Relaxed surfaces of V5O9 (C2/m)

Miller indices refer to the conventional cell with roughly a = 15.1 Å, b = 8.7 Å, c = 5.7 Å, beta = 126.1°. A slab's termination, or an adsorbate's site, needn't be the most stable one. Unless it was free, the lattice is the bulk crystal's, which may come from another functional.

A (001) slab (54 O and 30 V atoms, net moment 42 μB), relaxed in r2SCAN with the first 28 atoms held:
84
Lattice="8.742 0 0 4.11 7.7156 0 0 0 27.0524" pbc="T T F"
V 1.489 0.894 11.815
O 4.425 2.657 12.926
O 5.807 0.109 13.045
O 2.826 5.074 13.045
O 0.218 0.131 13.124
O 2.859 0.108 13.104
O 1.439 2.472 13.104
O 7.346 2.685 13.205
O 5.824 5.221 13.205
O 8.693 5.219 13.182
V 5.915 1.839 13.766
V 4.404 4.356 13.766
V 11.477 6.89 13.928
V 2.979 1.788 14.082
V 10.164 4.382 14.082
V 8.646 6.91 14.082
V 7.333 4.403 14.235
V 8.785 1.738 14.398
V 5.664 6.937 14.398
O 7.354 0.891 14.959
O 5.74 3.446 15.039
O 4.244 6.071 14.959
O 10.117 6.074 14.982
O 4.519 1.104 15.06
O 3.099 3.469 15.06
O 8.893 3.468 15.119
O 7.242 6.218 15.119
O 1.532 0.92 15.238
V 11.359 6.819 7.492
O 1.432 0.86 8.35
O 7.176 0.708 8.545
O 8.596 3.361 8.498
O 3.999 6 8.545
O 7.008 6.007 8.498
O 5.694 3.419 8.608
O 10.04 6.027 8.594
O 4.366 0.864 8.651
O 2.815 3.448 8.651
V 2.915 0.033 9.23
V 1.4 2.557 9.23
V 7.179 2.586 9.529
V 8.405 5.046 9.51
V 5.658 5.12 9.529
V 0.019 0.012 9.56
V 4.349 2.611 9.683
V 11.407 5.101 9.899
V 9.865 7.67 9.899
O 2.752 1.652 10.485
O 8.844 1.684 10.516
O 7.108 4.267 10.538
O 9.982 4.284 10.471
O 8.473 6.796 10.471
O 5.644 7.014 10.516
O 5.86 1.672 10.586
O 4.23 4.386 10.586
O 11.417 6.854 10.669
V 4.469 2.683 16.368
O 8.789 1.884 17.529
O 5.795 6.871 17.529
O 7.337 4.405 17.578
O 11.585 6.955 17.607
O 3.185 1.912 17.65
O 5.812 1.949 17.651
O 4.453 4.213 17.651
O 10.338 4.394 17.701
O 8.738 7.059 17.701
V 7.472 0.98 18.416
V 8.879 3.645 18.371
V 4.378 6.134 18.416
V 7.391 6.123 18.371
V 1.556 0.934 18.506
V 10.228 6.14 18.741
V 4.525 0.974 18.896
V 2.987 3.536 18.896
V 6.002 3.603 18.922
O 0.174 0.104 19.395
O 3.078 0.157 19.501
O 1.586 2.642 19.501
O 7.414 2.721 19.512
O 5.887 5.265 19.512
O 8.767 5.263 19.486
O 6.092 0.227 19.564
O 3.065 5.27 19.564
O 4.551 2.732 19.772

A (111) slab (72 O and 40 V atoms, net moment 56 μB), relaxed in r2SCAN with the first 55 atoms held:
112
Lattice="8.742 0 0 -1.653 10.5304 0 0 0 29.2284" pbc="T T F"
O 7.404 7.42 11.536
V -1.359 9.315 11.562
O 4.418 7.33 11.776
O 1.583 7.565 11.775
V 4.401 9.475 11.836
O 0.134 0.846 11.9
O 6.007 0.858 11.92
O 3.132 1.048 11.981
V 1.57 9.559 11.966
V 0.152 7.043 12.646
O 0.044 5.172 12.741
O 3.197 5.225 12.803
O 5.838 5.196 12.794
V 5.958 7.134 12.953
O -0.023 9.042 13.103
O 6.078 9.072 13.112
O 3.13 9.096 13.165
V 3.022 7.224 13.26
O 1.695 2.689 13.925
V 1.604 4.708 13.94
O 4.693 2.891 14.005
O 7.562 2.878 13.986
V 7.515 4.793 14.07
O 1.59 6.702 14.131
O 7.498 6.937 14.13
V 4.533 4.953 14.344
O 4.511 6.848 14.37
V -1.295 8.917 14.614
O 3.294 0.456 14.858
V 3.273 2.351 14.885
O 0.308 0.366 15.098
O 6.215 0.602 15.098
V 0.291 2.511 15.158
O 0.244 4.425 15.243
O 3.113 4.413 15.223
V 6.202 2.595 15.288
O 6.11 4.615 15.303
V 4.784 0.079 15.969
O 3.023 8.738 16.063
O 0.075 8.762 16.116
O 6.176 8.792 16.125
V 1.848 0.17 16.275
O 1.968 2.108 16.435
O 4.609 2.078 16.426
O 7.762 2.132 16.488
V 7.654 0.261 16.582
O 4.674 6.256 17.248
O 1.799 6.445 17.308
O 7.672 6.457 17.328
V 4.582 8.275 17.263
V 1.752 8.359 17.392
O 4.569 10.269 17.453
O 1.735 10.504 17.453
V -1.23 8.519 17.666
O -1.252 10.414 17.693
O 0.03 6.437 7.53
O 5.821 6.373 7.579
O 2.897 6.547 7.814
O 4.366 3.906 8.16
V 4.405 5.759 8.346
O 1.514 3.989 8.353
O 7.315 4.036 8.417
V 1.373 5.817 8.444
V 7.344 5.923 8.587
O 5.843 1.572 9.43
V 2.938 3.409 9.381
V 5.887 3.413 9.359
O 2.998 1.6 9.512
O 0.124 1.671 9.52
O 5.73 5.443 9.846
O 0.146 5.552 9.837
V -0.024 3.607 9.865
O 3.145 5.323 9.933
V 7.405 1.153 10.606
O 5.818 9.655 10.587
O 4.476 3.31 10.743
O 0.054 9.825 10.657
O 2.925 9.832 10.67
V 4.49 1.242 10.802
O 7.305 3.189 10.811
V 1.499 1.367 10.876
O 1.555 3.248 10.866
V 4.447 5.286 11.298
V 3.315 1.993 17.908
V 6.246 5.925 18.187
O 6.272 4.013 18.26
O 3.282 4.01 18.436
O 0.459 4.178 18.426
V 3.265 6.105 18.535
V 0.481 6.196 18.576
O 3.233 8.031 18.595
O 6.1 7.978 18.576
O 0.327 8.168 18.673
V 7.827 3.638 19.328
O 4.623 1.771 19.353
O 2.025 1.951 19.37
O 7.682 1.774 19.555
V 4.791 3.699 19.576
O 4.937 5.706 19.782
O 7.623 5.662 19.781
V 1.924 3.886 19.923
O 1.926 5.76 19.869
V 0.561 1.41 20.649
V 3.449 1.559 20.885
O 0.474 3.338 20.859
O 6.369 3.539 20.881
V 6.553 1.603 21.136
O 3.387 3.415 21.071
V 6.287 5.48 21.142
O 2.116 0.687 21.534
O 5.001 1.182 21.815
O 7.945 0.954 21.907

A (311) slab (90 O and 50 V atoms, net moment 70 μB), relaxed in r2SCAN with the first 48 atoms held:
140
Lattice="10.6593 0 0 -1.706 12.579 0 0 0 25.5803" pbc="T T F"
V 9.128 2.125 10.795
V 8.409 9.877 10.877
O 6.576 10.234 11.073
O 4.452 1.165 11.184
V 2.554 1.429 11.169
O 0.433 1.749 11.194
O 3.602 5.811 11.174
O -0.249 9.623 11.282
O 7.539 5.296 11.411
V 5.664 5.566 11.457
V 5.877 8.5 11.842
V 0 0 11.936
O 8.763 0.446 11.893
O 1.105 4.415 11.923
O 7.848 8.164 11.948
O 3.868 8.719 11.886
O 5.085 3.86 11.985
V 3.077 4.079 12.029
O 0.19 12.133 11.978
V 3.289 7.013 12.414
O 1.414 7.283 12.461
O 9.202 2.956 12.589
O 5.351 6.768 12.698
O 8.521 10.83 12.677
V 6.399 11.15 12.703
O 4.501 11.414 12.687
O 2.377 2.345 12.798
V 0.545 2.702 12.994
V -0.175 10.454 13.076
V 0.811 5.627 13.158
O 9.638 5.984 13.354
V 3.91 9.758 13.45
O 6.664 1.562 13.455
O 5.808 9.494 13.465
O 1.788 10.078 13.475
O 2.813 5.374 13.563
O -0.058 1.047 13.692
V 8.726 1.316 13.738
V 8.938 4.251 14.123
O 4.167 0.165 14.204
O 0.251 3.915 14.229
O 6.93 4.469 14.168
V 1.356 8.33 14.217
O -0.54 8.776 14.174
O 3.252 7.883 14.259
O 6.441 12.19 14.266
V 4.432 12.408 14.31
V 6.351 2.764 14.695
O 2.097 5.631 6.608
O 6.019 7.454 7.121
O -0.632 4.798 7.184
O 2.698 8.525 7.188
O 6.989 0.438 7.267
O -1.493 12.237 7.319
O 0.89 2.8 7.419
V 1.128 4.538 7.418
V 4.486 8.21 7.557
O 7.761 3.22 7.842
V 9.715 2.947 7.918
O 3.103 11.561 7.983
O 0.103 7.318 8.143
O 6.877 11.1 8.131
V 2.08 7.009 8.273
V 5.031 11.493 8.305
V 7.074 1.646 8.496
O 4.015 6.736 8.47
V 8.16 12.156 8.526
V 5.981 6.361 8.616
O 4.601 9.649 8.598
V 2.497 9.891 8.705
O 5.224 1.922 8.792
O 0.471 10.045 8.822
O 9.187 1.255 8.882
V -0.643 5.747 8.895
O 7.969 6.055 8.924
O 1.327 5.278 9.01
V 4.59 0.093 9.567
O 2.559 0.361 9.618
O 9.546 3.809 9.649
V 7.624 4.243 9.646
O 5.694 4.68 9.566
O 8.679 8.672 9.622
O 1.982 8.128 9.671
V -0.001 8.329 9.729
O 4.912 12.464 9.705
O 9.022 11.579 10.064
V 0.486 11.201 10.172
O 7.2 2.49 10.34
O 6.121 7.228 10.294
O 2.335 10.965 10.34
V 5.023 2.799 10.406
O 3.14 3.087 10.395
O -0.673 6.661 10.577
V 8.167 6.97 10.719
O 4.524 3.022 14.919
O 7.516 7.212 14.892
O -0.073 11.352 14.887
O 0.924 6.589 14.979
V 9.406 6.973 14.99
O 8.316 2.409 15.209
V 2.877 6.191 15.336
O 3.891 10.743 15.323
V 1.863 10.989 15.291
O 7.989 10.021 15.484
V 3.957 1.261 15.572
O 2.099 1.718 15.714
O 8.86 5.304 15.735
V 6.973 5.515 15.698
O 4.838 5.743 15.695
O 6.035 1.144 15.878
O 1.293 9.418 15.939
V -0.676 9.728 15.984
O 2.676 4.485 16.435
V 1.385 0.085 16.471
O 6.414 3.788 16.53
O 9.343 8.052 16.526
V 7.273 8.274 16.459
O 5.145 8.465 16.458
O 9.774 0.49 16.581
O 1.597 12.288 16.589
V 7.838 1.134 16.701
V 4.627 3.872 16.702
V 7.704 11.09 16.802
O 5.929 11.87 16.932
O -0.035 3.229 16.95
V 4.922 10.236 16.991
V 4.889 6.847 17.189
O 2.869 6.941 17.206
V 1.913 2.809 17.282
O 6.767 6.613 17.313
O -1.108 11.039 17.281
O 3.893 2.446 17.4
V 10.09 1.902 17.749
O 6.793 9.757 17.69
O 1.109 1.21 18.109
V 2.679 5.334 18.104
O 8.309 1.902 18.209
O 3.901 10.263 18.181
O 4.482 5.205 18.258
O 1.682 4.156 18.8

A (111) slab (72 O and 40 V atoms, net moment 56 μB), relaxed in r2SCAN with the first 39 atoms held:
112
Lattice="8.742 0 0 -1.653 10.5304 0 0 0 27.1849" pbc="T T F"
V 0.043 3.657 11.216
V 7.367 1.141 11.897
O 5.805 9.653 11.882
O 2.93 9.842 11.942
V 4.536 1.226 12.026
O 0.061 9.854 11.962
O 7.354 3.135 12.087
O 4.519 3.371 12.087
V 1.554 1.386 12.3
O 1.532 3.281 12.327
V 4.468 5.35 12.571
O 7.404 7.42 12.815
V -1.359 9.315 12.841
O 4.418 7.33 13.055
O 1.583 7.565 13.054
V 4.401 9.475 13.115
O 0.134 0.846 13.179
O 6.007 0.858 13.199
V 1.57 9.559 13.245
O 3.132 1.048 13.26
V 0.152 7.043 13.925
O 0.044 5.172 14.02
O 3.197 5.225 14.082
O 5.838 5.196 14.073
V 5.958 7.134 14.232
O -0.023 9.042 14.382
O 3.13 9.096 14.444
O 6.078 9.072 14.391
V 3.022 7.224 14.539
O 1.695 2.689 15.204
V 1.604 4.708 15.219
O 4.693 2.891 15.284
O 7.562 2.878 15.265
V 7.515 4.793 15.349
O 1.59 6.702 15.41
O 7.498 6.937 15.409
V 4.533 4.953 15.623
O 4.511 6.848 15.649
V -1.295 8.917 15.893
O 6.504 0.957 7.507
O 1.336 8.724 7.472
O 6.978 8.85 7.484
O 0.252 1.734 7.839
V 8.334 0.119 7.867
O 2.952 1.635 7.875
O 4.231 8.986 7.994
V 1.352 10.468 8.078
O 2.831 6.192 8.508
O -0.111 6.274 8.511
O 5.771 6.262 8.518
V -0.217 8.202 8.585
V 5.911 0.253 8.89
V 2.751 8.122 8.89
V 5.699 8.168 8.903
O -0.254 10.299 8.88
V 1.492 1.818 9.179
O 2.557 10.162 9.349
O 4.394 3.836 9.537
V 4.347 5.739 9.492
O 5.887 10.162 9.458
O 1.421 3.769 9.701
O 7.342 3.947 9.7
V 1.342 5.89 9.696
V 7.298 5.987 9.871
O 1.298 7.824 9.927
O 4.237 7.618 10.02
O 7.216 7.907 9.99
O 5.872 1.498 10.517
V 5.922 3.5 10.6
O 0.25 1.696 10.766
O 2.862 1.657 10.767
V 2.964 3.569 10.899
O 5.72 5.463 11.01
O 0.087 5.514 11.069
O 3.051 5.452 11.063
V 3.287 2.399 16.143
O 3.254 0.513 16.39
O 0.327 0.349 16.477
V 0.276 2.492 16.455
V 6.254 2.466 16.511
O 0.228 4.416 16.547
O 3.079 4.354 16.533
O 6.131 0.579 16.553
O 6.116 4.515 16.84
O 0.147 8.813 17.404
O 6.159 8.802 17.479
V 4.716 0.117 17.614
O 2.981 8.781 17.622
V 1.876 0.181 17.735
O 4.623 2.256 17.749
O 7.721 2.116 17.807
O 1.877 2.229 17.79
V 7.642 0.224 17.94
O 7.529 6.654 18.17
O 1.523 6.045 18.333
V 6.313 5.432 18.451
V 1.559 7.903 18.454
O 4.727 6.17 18.686
V 4.507 8.232 18.866
O 4.599 10.223 18.939
O 3.427 0.427 19.035
V 3.243 2.34 19.012
V 7.395 8.463 18.987
O -1.19 10.395 19.027
V 2.936 5.674 19.553
V 0.064 5.872 19.677
O 3.432 3.893 19.787
O 7.306 4.808 19.783
O 3.063 7.547 19.83
O 0.238 7.83 19.841
O 6.09 8.164 20.005
O 1.316 5.396 20.679

A (201) slab (72 O and 40 V atoms, net moment 56 μB), relaxed in r2SCAN with the first 46 atoms held:
112
Lattice="8.9992 0 0 4.4996 11.8699 0 0 0 26.2019" pbc="T T F"
O 8.999 3.342 11.023
O 3.021 3.375 11.123
O 5.979 3.375 11.123
O 5.879 10.602 11.212
O 12.12 10.602 11.212
O 8.999 10.759 11.192
V 4.5 2.174 11.742
O 4.5 5.809 11.828
V 1.468 2.229 11.941
V 7.531 2.229 11.941
O 7.395 5.881 11.987
O 10.603 5.881 11.987
V 4.5 9.398 12.109
O 2.895 1.046 12.231
O 6.104 1.046 12.231
V 3.032 4.697 12.277
V 5.967 4.697 12.277
O 8.999 1.118 12.39
V 8.999 4.752 12.476
O 8.999 8.038 13.026
O 3.121 8.195 13.007
O 5.879 8.195 13.007
O 1.479 3.552 13.095
O 7.52 3.552 13.095
O 4.5 3.585 13.195
V 4.5 6.927 13.541
V 7.525 6.927 13.541
V 10.473 6.927 13.541
O 4.5 10.268 13.886
O 7.52 10.301 13.987
O 10.478 10.301 13.987
O 3.121 5.658 14.075
O 5.879 5.658 14.075
O 8.999 5.815 14.056
V 8.999 9.101 14.606
O 4.5 0.866 14.691
O 1.604 0.937 14.85
O 7.395 0.937 14.85
V 5.967 9.156 14.804
V 12.031 9.156 14.804
V 4.5 4.455 14.972
O 7.395 7.973 15.095
O 10.603 7.973 15.095
V 7.531 11.624 15.141
V 10.467 11.624 15.141
O 4.5 8.044 15.253
O 7.475 5.89 7.341
O 10.523 5.89 7.341
O 4.5 6.082 7.317
O 4.5 3.81 8.034
V 8.999 5.035 8.09
O 5.924 8.366 8.141
O 12.074 8.366 8.141
V 2.967 4.812 8.157
V 6.033 4.812 8.157
O 8.999 8.409 8.179
O 7.666 3.664 8.402
O 10.332 3.664 8.402
V 4.5 7.107 8.681
V 7.512 7.267 8.784
V 10.487 7.267 8.784
O 4.5 10.762 9.028
O 7.396 10.802 9.133
O 10.603 10.802 9.133
V 8.999 2.59 9.257
O 3.001 6.086 9.444
O 5.998 6.086 9.444
V 5.989 9.597 9.417
V 12.01 9.597 9.417
O 8.999 6.096 9.486
V 8.999 9.54 9.699
O 1.347 1.281 10.128
O 7.652 1.281 10.128
O 4.5 1.113 10.161
O 7.458 8.509 10.203
O 10.54 8.509 10.203
O 4.5 8.54 10.305
V 7.522 11.861 10.65
V 10.476 11.861 10.65
V 4.5 11.851 10.678
V 4.5 11.693 15.318
O 8.999 3.125 15.841
O 3.122 3.234 15.845
O 5.878 3.234 15.845
O 5.981 10.474 15.968
O 12.017 10.474 15.968
O 8.999 10.484 16.077
V 1.46 2.04 16.393
V 4.5 2.032 16.367
V 7.539 2.04 16.393
O 4.5 5.333 16.744
O 7.421 5.348 16.749
O 10.577 5.348 16.749
O 8.999 0.903 16.904
O 3.1 0.722 16.964
O 5.899 0.722 16.964
V 8.999 4.293 17.376
V 3.01 4.274 17.696
V 5.989 4.274 17.696
O 8.999 7.798 17.674
V 8.999 11.483 17.712
O 1.569 3.088 17.946
O 7.43 3.088 17.946
V 7.569 6.709 17.927
V 10.43 6.709 17.927
V 4.5 6.836 17.941
O 2.984 7.739 17.904
O 6.015 7.739 17.904
O 4.5 3.099 18.055
O 8.999 5.67 18.782
O 3.06 5.516 18.879
O 5.939 5.516 18.879

A (130) slab (72 O and 40 V atoms, net moment 56 μB), relaxed in r2SCAN:
112
Lattice="5.7127 0 0 -2.2503 18.4066 0 0 0 26.2494" pbc="T T F"
O 2.536 6.491 7.519
O 2.423 11.772 7.548
O -0.411 6.796 7.574
O 3.075 3.081 7.837
V 2.465 4.652 8.014
O -0.045 2.322 8.089
O 1.063 9.026 8.349
V 2.497 10.11 8.277
V -1.821 15.705 8.251
O -0.378 14.869 8.398
V 0.962 6.969 8.515
O 3.896 9.048 8.495
O 2.396 14.741 8.465
O -1.93 17.419 8.757
V 0.03 0.874 8.897
V 3.896 7.065 8.892
V 2.316 12.848 9.032
O 1.11 5.034 9.142
O 3.772 5.075 9.276
O 0.727 17.111 9.423
V 4.185 3.023 9.508
O -0.609 11.166 9.528
V -0.28 9.552 9.696
V 1.013 15.474 9.688
O 2.357 11.012 9.818
O 4.389 1.173 10.042
O -0.261 7.46 10.017
O 2.371 7.098 10.117
O 1.283 1.02 10.213
O 1.009 13.499 10.387
O 3.706 13.196 10.484
V 2.3 5.121 10.725
V -0.723 17.579 10.656
O 2.853 3.446 10.919
O -0.281 3.318 11.023
V 3.686 11.287 11.084
O 0.959 9.419 11.189
O -0.357 15.628 11.172
O 2.237 15.639 11.213
O 4.19 9.6 11.281
V -0.057 1.447 11.641
V 1.094 7.649 11.647
V -0.478 13.747 11.778
V 2.366 13.756 11.795
O 1.159 5.78 11.994
O 3.737 5.563 12.072
O -2.052 17.977 12.096
O 0.507 17.861 12.174
O -0.563 11.852 12.328
V 4.292 3.89 12.355
O 2.523 11.815 12.427
V 1.069 16.259 12.609
V -0.171 9.907 12.727
O 4.269 1.99 13.051
O 2.368 7.853 13.088
O 0.979 14.266 13.057
O 1.329 1.671 13.192
O -0.059 8.085 13.161
O 3.752 13.947 13.198
V 2.48 6.03 13.522
V -1.011 18.086 13.64
O -0.215 4.123 13.822
O 2.872 4.086 13.922
V 3.729 12.048 13.894
O -0.449 16.483 14.075
O 4.284 10.374 14.178
O 2.11 16.367 14.153
O 1.149 10.158 14.255
V -0.058 2.182 14.454
V 2.787 2.19 14.471
V 1.214 8.289 14.602
V 2.365 14.491 14.608
O 0.071 0.299 15.036
O 3.831 6.338 14.969
O 2.666 0.309 15.077
O 1.349 6.518 15.061
V 4.335 4.651 15.165
O 2.59 12.62 15.226
O -0.544 12.491 15.33
V 0.008 10.816 15.524
V 0.781 16.765 15.594
O 4.315 2.742 15.765
O 1.299 2.438 15.863
O 1.025 14.918 16.036
O -0.062 8.84 16.133
O 2.569 8.477 16.233
O 3.632 14.765 16.207
O -0.048 4.926 16.431
V 1.295 0.463 16.561
V 2.589 6.386 16.553
O 2.918 4.771 16.722
V 3.836 12.915 16.742
O -0.669 17.234 16.827
O 4.249 10.863 16.974
O 1.198 10.904 17.107
V -0.008 3.089 17.217
V 4.125 8.873 17.357
V 2.278 15.064 17.353
O 1.988 16.925 17.493
V 1.347 8.969 17.734
O -0.088 1.196 17.784
O 4.125 6.889 17.754
O 2.686 1.068 17.851
O 1.246 6.912 17.9
V 4.129 0.232 17.999
V -0.189 5.828 17.972
V -0.157 11.286 18.235
O 2.353 13.615 18.16
O -0.766 12.857 18.412
O -0.114 4.166 18.702
O 2.719 9.141 18.676
O -0.228 9.447 18.731

A (221) slab (90 O and 50 V atoms, net moment 70 μB), relaxed in r2SCAN with the first 77 atoms held:
140
Lattice="8.742 0 0 1.3259 14.4834 0 0 0 29.9539" pbc="T T F"
V 5.713 12.349 11.663
V 2.883 12.461 11.77
V 8.643 12.68 12
O 5.805 10.38 12.111
O 2.93 10.579 12.127
O 8.803 10.595 12.143
V 5.915 4.075 12.283
O 5.74 6.126 12.27
O 3.099 6.157 12.272
O 8.893 6.192 12.318
V 2.979 4.234 12.561
O 5.807 2.275 12.805
V 8.785 4.392 12.839
O 0.218 2.342 12.853
O 2.859 2.311 12.851
O 4.354 12.372 12.996
O 7.223 12.356 12.979
O 1.479 12.571 13.011
V 7.383 10.271 13.123
V 4.401 10.49 13.353
O 7.404 8.421 13.532
V 1.57 10.602 13.46
O 1.583 8.618 13.731
O 7.354 4.084 13.807
O 4.519 4.313 13.752
V 4.468 6.351 13.769
O 4.418 8.389 13.786
O 1.532 4.281 14.006
V 7.367 2.1 14.078
V 4.536 2.211 14.186
V 1.554 2.43 14.415
O 7.458 0.131 14.527
O 4.583 0.329 14.543
O 1.714 0.346 14.559
V 8.893 8.309 14.699
O 3.13 10.426 14.734
O 6.078 10.39 14.687
O 8.719 10.36 14.686
V 5.958 8.468 14.977
O 8.786 6.509 15.22
O 5.838 6.545 15.267
O 3.197 6.576 15.268
V 3.022 8.626 15.255
O 6.007 2.123 15.411
O 8.876 2.107 15.395
O 3.132 2.321 15.427
V 0.294 0.022 15.539
V 6.054 0.241 15.768
V 3.223 0.353 15.875
O 1.641 12.655 15.948
O 4.562 12.852 16.147
O 1.59 8.318 16.223
O 7.498 8.547 16.168
V 7.447 10.585 16.185
O 7.397 12.622 16.202
O 4.511 8.514 16.422
V 1.604 6.333 16.494
V 7.515 6.445 16.601
V 4.533 6.664 16.831
O 1.695 4.365 16.943
O 4.693 4.579 16.975
O 7.562 4.563 16.958
O 1.63 0.11 17.101
O 7.731 0.141 17.103
O 4.783 0.177 17.149
V 3.13 12.543 17.115
V 8.937 12.702 17.393
O 3.023 10.743 17.636
O 6.176 10.81 17.684
O 8.817 10.779 17.682
V 6.001 12.86 17.671
O 3.113 6.34 17.811
O 8.986 6.357 17.827
O 6.11 6.555 17.843
V 3.273 4.256 17.954
V 9.033 4.474 18.184
V 6.202 4.586 18.291
O 2.849 2.24 7.511
O 5.807 2.322 7.466
O 8.665 2.472 7.7
V 1.43 1.818 8.387
V 7.146 1.911 8.512
V 4.386 2.042 8.597
O 2.71 14.456 8.637
O 7.274 0.104 8.834
O 4.355 0.165 8.86
O 2.834 6.171 9.78
O 8.729 6.477 9.833
O 2.753 1.857 9.925
O 5.915 1.967 9.912
O 5.778 6.483 9.851
V 4.244 14.276 9.901
O 0.161 1.767 10.037
V 10.027 14.257 9.955
V 5.754 0.054 10.391
O 4.195 12.477 10.381
O 1.334 12.548 10.505
O 7.225 12.612 10.533
V 4.383 6.018 10.707
V 1.368 6.029 10.752
O 4.43 4.197 11.067
V 7.318 6.325 11.066
O 1.421 4.153 11.339
O 7.358 4.402 11.291
O 2.834 14.479 11.283
V 1.467 2.029 11.373
O 5.641 14.373 11.382
O 8.654 14.479 11.469
O 3.299 2.413 18.464
V 0.332 0.395 18.568
O 0.309 2.45 18.62
O 6.218 2.603 18.6
O 1.736 12.785 18.616
O 4.559 12.531 18.663
V 4.6 10.605 18.879
O 7.477 12.741 18.899
V 1.809 10.895 19.201
V 7.533 10.916 19.239
O 1.955 4.415 19.536
V 4.838 2.286 19.603
O 4.642 4.381 19.568
O 7.715 4.476 19.592
V 1.816 2.414 19.812
O 1.641 0.487 20.027
O 7.787 0.681 20.003
V 7.678 2.681 20.11
O 3.192 10.407 20.114
O 6.153 10.4 20.094
O 9.086 10.757 20.174
O 4.706 0.529 20.264
V 3.287 4.516 20.928
O 3.396 2.568 21.124
O 6.251 2.362 21.162
O 0.409 2.486 21.324
V 6.332 0.434 21.408
V 0.473 0.637 21.566
V 3.586 0.75 21.845
O 9.219 14.387 22.391
O 2.022 0.485 22.566
O 4.98 0.308 22.742
